Relaxed point defects in LaAlCu2S4 (P3121)

Each is one defect in a periodic cell, named by the atoms that it adds and removes. Nearby atoms may have rearranged, and its site needn't be the most stable one. Unless it was free, the lattice is the bulk crystal's, which may come from another functional.

Al in place of one Cu atom (Al10Cu17La9S36, charge +1, atomic moments summing to 0.4 μB), loosely relaxed in r2SCAN+rVV10:
72
Lattice="9.0889 5.2475 0 0 10.4949 0 0 0 14.9771" pbc="T T T"
S 1.288 5.803 0.007
S 7.364 5.796 0.025
S 1.33 9.264 0.035
S 7.391 9.261 0.018
Al 8.208 14.222 0.014
Cu 5.333 5.617 1.192
Cu 8.391 10.835 1.24
Cu 2.337 10.859 1.228
S 1.581 2.457 1.715
S 4.589 7.696 1.709
S 7.595 12.903 1.708
La 4.696 12.905 2.326
La 1.686 7.585 2.466
La 7.708 7.605 2.467
S 6.178 5.094 3.247
S 0.13 5.137 3.32
S 3.227 10.427 3.291
Cu 7.648 13.949 3.721
Cu 1.512 3.41 3.787
Cu 4.553 8.666 3.776
Al 1.722 10.516 4.919
S 0.369 1.784 4.991
S 3.444 3.429 5.002
Al 4.824 5.24 4.993
S 3.442 6.983 4.988
S 0.426 8.704 4.958
S 6.438 8.722 4.991
Al 7.802 10.466 5.036
S 6.443 12.308 5.069
Cu 1.572 7.049 6.195
Cu 7.584 7.069 6.213
Al 4.53 12.331 6.206
S 6.234 5.334 6.705
S 3.159 10.642 6.687
S 0.108 5.422 6.75
La 4.708 8.025 7.522
La 1.456 2.905 7.566
La 7.922 13.42 7.594
S 4.531 2.794 8.245
S 1.67 8.052 8.253
S 7.609 8.052 8.284
Cu 5.375 4.862 8.748
Cu 2.34 10.141 8.792
Cu 8.342 10.144 8.797
S 1.32 1.228 9.98
S 1.271 4.712 10.006
S 7.359 4.687 9.981
S 4.381 6.426 10.002
Al 2.178 6.752 10.008
Al 8.195 6.754 10.012
S 4.338 9.93 9.972
S 7.389 11.753 9.981
Al 5.184 11.983 9.987
Cu 2.178 3.047 11.188
Cu 5.218 8.276 11.186
Cu 8.266 13.545 11.201
S 4.359 2.678 11.667
S 1.341 7.915 11.705
S 7.385 7.912 11.719
La 5.826 5.252 12.488
La 2.772 10.48 12.482
La 8.82 10.495 12.503
S 1.324 2.575 13.248
S 4.355 7.839 13.251
S 7.393 13.094 13.254
Cu 5.219 12.71 13.744
Cu 8.251 7.443 13.784
Cu 2.19 7.46 13.784
S 4.339 4.05 14.925
Al 2.126 3.736 14.958
Al 5.181 8.981 14.968
S 4.328 11.053 14.95
